Relaxed crystal structures

Y2Te5O13 (P-1), relaxed in r2SCAN+rVV10:
{"group": "P-1", "cell": {"a": 6.939, "b": 8.597, "c": 10.488, "alpha": 88.82, "beta": 86.72, "gamma": 74.97}, "sites": [["Y", "2i", 0.0028, 0.2632, 0.2627], ["Y", "2i", 0.4474, 0.4724, 0.3206], ["Te", "2i", 0.1233, 0.3472, 0.6072], ["Te", "2i", 0.1555, 0.8047, 0.1353], ["Te", "2i", 0.2743, 0.3941, 0.9818], ["Te", "2i", 0.2915, 0.8812, 0.4712], ["Te", "2i", 0.4333, 0.9041, 0.8035], ["O", "2i", 0.0464, 0.3495, 0.0628], ["O", "2i", 0.059, 0.0164, 0.1902], ["O", "2i", 0.0622, 0.2691, 0.7804], ["O", "2i", 0.0609, 0.8202, 0.5325], ["O", "2i", 0.1226, 0.4908, 0.3942], ["O", "2i", 0.2351, 0.4953, 0.6843], ["O", "2i", 0.3124, 0.7345, 0.7909], ["O", "2i", 0.3298, 0.7427, 0.2686], ["O", "2i", 0.3327, 0.222, 0.2778], ["O", "2i", 0.3351, 0.5136, 0.1148], ["O", "2i", 0.3417, 0.9836, 0.6249], ["O", "2i", 0.46, 0.1928, 0.0179], ["O", "2i", 0.4651, 0.674, 0.4966]]}

Al2Ge5O13 (P-1), relaxed in r2SCAN+rVV10:
{"group": "P-1", "cell": {"a": 5.248, "b": 6.815, "c": 10.811, "alpha": 83.59, "beta": 89.49, "gamma": 108.12}, "sites": [["Ge", "1a", 0, 0, 0], ["Ge", "1c", 0, 0.5, 0], ["Ge", "2i", 0.3927, 0.2376, 0.1512], ["Ge", "2i", 0.3954, 0.7405, 0.1524], ["Ge", "2i", 0.7856, 0.4784, 0.3039], ["Ge", "2i", 0.79, 0.9873, 0.3002], ["Al", "2i", 0.2103, 0.711, 0.4509], ["Al", "2i", 0.2054, 0.2151, 0.4455], ["O", "2i", 0.7583, 0.9015, 0.1414], ["O", "2i", 0.1511, 0.1345, 0.2904], ["O", "2i", 0.5554, 0.3487, 0.4422], ["O", "2i", 0.6407, 0.3356, 0.0092], ["O", "2i", 0.0335, 0.5768, 0.1656], ["O", "2i", 0.4296, 0.8157, 0.3141], ["O", "2i", 0.7971, 0.0457, 0.4693], ["O", "2i", 0.113, 0.266, 0.0505], ["O", "2i", 0.5038, 0.5032, 0.2047], ["O", "2i", 0.8829, 0.7391, 0.3747], ["O", "2i", 0.2852, 0.9749, 0.0974], ["O", "2i", 0.684, 0.216, 0.2433], ["O", "2i", 0.0591, 0.4341, 0.406]]}

Al2Ge5O13 (P-1), relaxed in r2SCAN+rVV10:
{"group": "P-1", "cell": {"a": 6.813, "b": 8.433, "c": 7.364, "alpha": 116.51, "beta": 80.88, "gamma": 106.69}, "sites": [["Ge", "1a", 0, 0, 0], ["Ge", "1d", 0.5, 0, 0], ["Ge", "2i", 0.5453, 0.4553, 0.1521], ["Ge", "2i", 0.0502, 0.4484, 0.1454], ["Ge", "2i", 0.092, 0.9091, 0.3068], ["Ge", "2i", 0.5949, 0.9069, 0.3008], ["Al", "2i", 0.6069, 0.3417, 0.4516], ["Al", "2i", 0.1098, 0.3458, 0.4474], ["O", "2i", 0.4864, 0.79, 0.0347], ["O", "2i", 0.0243, 0.2455, 0.1889], ["O", "2i", 0.5486, 0.6987, 0.3415], ["O", "2i", 0.0754, 0.1505, 0.4983], ["O", "2i", 0.0589, 0.6613, 0.1143], ["O", "2i", 0.6003, 0.1154, 0.2579], ["O", "2i", 0.1357, 0.5828, 0.4191], ["O", "2i", 0.2248, 0.9941, 0.1132], ["O", "2i", 0.774, 0.4651, 0.2826], ["O", "2i", 0.3283, 0.9337, 0.4262], ["O", "2i", 0.3169, 0.4595, 0.0379], ["O", "2i", 0.859, 0.9124, 0.1916], ["O", "2i", 0.3919, 0.3907, 0.357]]}

Al2Ge5O13 (P-1), relaxed in r2SCAN+rVV10:
{"group": "P-1", "cell": {"a": 6.881, "b": 6.292, "c": 8.535, "alpha": 82.05, "beta": 80.48, "gamma": 93.9}, "sites": [["Ge", "1a", 0, 0, 0], ["Ge", "1d", 0.5, 0, 0], ["Ge", "2i", 0.3832, 0.4632, 0.1562], ["Ge", "2i", 0.8774, 0.4687, 0.1539], ["Ge", "2i", 0.7509, 0.9306, 0.3099], ["Ge", "2i", 0.2461, 0.9364, 0.3116], ["Al", "2i", 0.1282, 0.3593, 0.4558], ["Al", "2i", 0.6308, 0.3615, 0.4531], ["O", "2i", 0.5163, 0.6935, 0.0092], ["O", "2i", 0.2318, 0.9504, 0.0945], ["O", "2i", 0.894, 0.1587, 0.1628], ["O", "2i", 0.6129, 0.4096, 0.2433], ["O", "2i", 0.2872, 0.6192, 0.3344], ["O", "2i", 0.9823, 0.8663, 0.3951], ["O", "2i", 0.6857, 0.0861, 0.4814], ["O", "2i", 0.3678, 0.3269, 0.546], ["O", "2i", 0.0905, 0.5531, 0.6211], ["O", "2i", 0.7626, 0.7686, 0.7075], ["O", "2i", 0.4761, 0.0288, 0.7805], ["O", "2i", 0.1434, 0.2286, 0.8566], ["O", "2i", 0.8536, 0.4896, 0.9349]]}

Al2Ge5O13 (C2/c), relaxed in r2SCAN+rVV10:
{"group": "C2/c", "cell": {"a": 22.143, "b": 4.79, "c": 6.811, "beta": 91.63}, "sites": [["Ge", "4a", 0, 0, 0], ["Ge", "8f", 0.1513, 0.0034, 0.5944], ["Ge", "8f", 0.3021, 0.002, 0.2132], ["Al", "8f", 0.4472, 0.006, 0.8393], ["O", "4e", 0, 0.8021, 0.25], ["O", "8f", 0.0749, 0.1551, 0.0611], ["O", "8f", 0.1555, 0.1742, 0.3496], ["O", "8f", 0.2274, 0.1687, 0.6724], ["O", "8f", 0.3081, 0.1724, 0.9687], ["O", "8f", 0.3771, 0.1716, 0.2925], ["O", "8f", 0.4677, 0.1619, 0.5908]]}

Ga2Si5O13 (C2/c), relaxed in r2SCAN+rVV10:
{"group": "C2/c", "cell": {"a": 21.645, "b": 4.602, "c": 6.562, "beta": 91.88}, "sites": [["Si", "4a", 0, 0, 0], ["Si", "8f", 0.1547, -0.0007, 0.5936], ["Si", "8f", 0.3006, 0.0049, 0.2154], ["Ga", "8f", 0.442, 0.007, 0.8324], ["O", "4e", 0, 0.8297, 0.25], ["O", "8f", 0.0783, 0.1331, 0.0533], ["O", "8f", 0.1587, 0.1796, 0.3495], ["O", "8f", 0.2291, 0.1618, 0.6753], ["O", "8f", 0.3077, 0.1704, 0.9705], ["O", "8f", 0.3695, 0.1851, 0.2902], ["O", "8f", 0.4682, 0.1805, 0.5853]]}

Sc2Hf5O13 (P-1), relaxed in r2SCAN+rVV10:
{"group": "P-1", "cell": {"a": 7.915, "b": 7.936, "c": 7.945, "alpha": 73.59, "beta": 73.65, "gamma": 73.79}, "sites": [["Hf", "1a", 0, 0, 0], ["Hf", "1h", 0.5, 0.5, 0.5], ["Sc", "2i", 0.9104, 0.3985, 0.2025], ["Sc", "2i", 0.3946, 0.2087, 0.9084], ["Hf", "2i", 0.2087, 0.9065, 0.3982], ["Hf", "2i", 0.4478, 0.8667, 0.7185], ["Hf", "2i", 0.8625, 0.7089, 0.4515], ["Hf", "2i", 0.7138, 0.454, 0.8693], ["O", "2i", 0.364, 0.3597, 0.358], ["O", "2i", 0.8743, 0.2571, 0.04], ["O", "2i", 0.2586, 0.0395, 0.8778], ["O", "2i", 0.0376, 0.8789, 0.2602], ["O", "2i", 0.3938, 0.0264, 0.1807], ["O", "2i", 0.0282, 0.1716, 0.3986], ["O", "2i", 0.1759, 0.3975, 0.0262], ["O", "2i", 0.3139, 0.7183, 0.6148], ["O", "2i", 0.7134, 0.6182, 0.3176], ["O", "2i", 0.6246, 0.3142, 0.7115], ["O", "2i", 0.9497, 0.4883, 0.666], ["O", "2i", 0.4871, 0.6674, 0.9535], ["O", "2i", 0.6678, 0.9511, 0.4865]]}
